Relaxed crystal structures

MoN (P63/mmc), relaxed in r2SCAN:
{"group": "P6_3/mmc", "cell": {"a": 2.846, "c": 11.392}, "sites": [["Mo", "2a", 0, 0, 0], ["Mo", "2b", 0, 0, 0.25], ["N", "4f", "1/3", "2/3", 0.1302]]}

MoN (P63/mmc), relaxed in PBEsol:
{"group": "P6_3/mmc", "cell": {"a": 2.832, "c": 11.297}, "sites": [["Mo", "2a", 0, 0, 0], ["Mo", "2b", 0, 0, 0.25], ["N", "4f", "1/3", "2/3", 0.1291]]}

MoIr (Pmma), relaxed in r2SCAN:
{"group": "Pmma", "cell": {"a": 4.43, "b": 2.76, "c": 4.819}, "sites": [["Mo", "2e", 0.25, 0, 0.1707], ["Ir", "2f", 0.25, 0.5, 0.6756]]}

MoIr (Pmma), relaxed in LDA:
{"group": "Pmma", "cell": {"a": 4.387, "b": 2.732, "c": 4.769}, "sites": [["Mo", "2e", 0.25, 0, 0.1706], ["Ir", "2f", 0.25, 0.5, 0.6749]]}

Pt (P63/mmc), no spin, relaxed in r2SCAN:
{"group": "P6_3/mmc", "cell": {"a": 2.734, "c": 4.76}, "sites": [["Pt", "2c", "1/3", "2/3", 0.25]]}

VMo (Cmmm), relaxed in r2SCAN:
{"group": "Cmmm", "cell": {"a": 3.071, "b": 4.44, "c": 4.224}, "sites": [["V", "2a", 0, 0, 0], ["Mo", "2c", 0.5, 0, 0.5]]}

TaMo (Cmmm), relaxed in r2SCAN:
{"group": "Cmmm", "cell": {"a": 3.221, "b": 4.661, "c": 4.447}, "sites": [["Ta", "2a", 0, 0, 0], ["Mo", "2c", 0.5, 0, 0.5]]}

MoB (I41/amd), relaxed in r2SCAN:
{"group": "I4_1/amd", "origin": 2, "cell": {"a": 3.115, "c": 16.963}, "sites": [["Mo", "8e", 0, 0.25, 0.0718], ["B", "8e", 0, 0.25, 0.2196]]}

MoAs (Pnma), relaxed in r2SCAN:
{"group": "Pnma", "cell": {"a": 6.038, "b": 3.382, "c": 6.373}, "sites": [["Mo", "4c", 0.0143, 0.25, 0.1823], ["As", "4c", 0.189, 0.25, 0.5698]]}

MoAs (P-6m2), relaxed in r2SCAN:
{"group": "P-6m2", "cell": {"a": 3.348, "c": 3.326}, "sites": [["Mo", "1a", 0, 0, 0], ["As", "1d", "1/3", "2/3", 0.5]]}
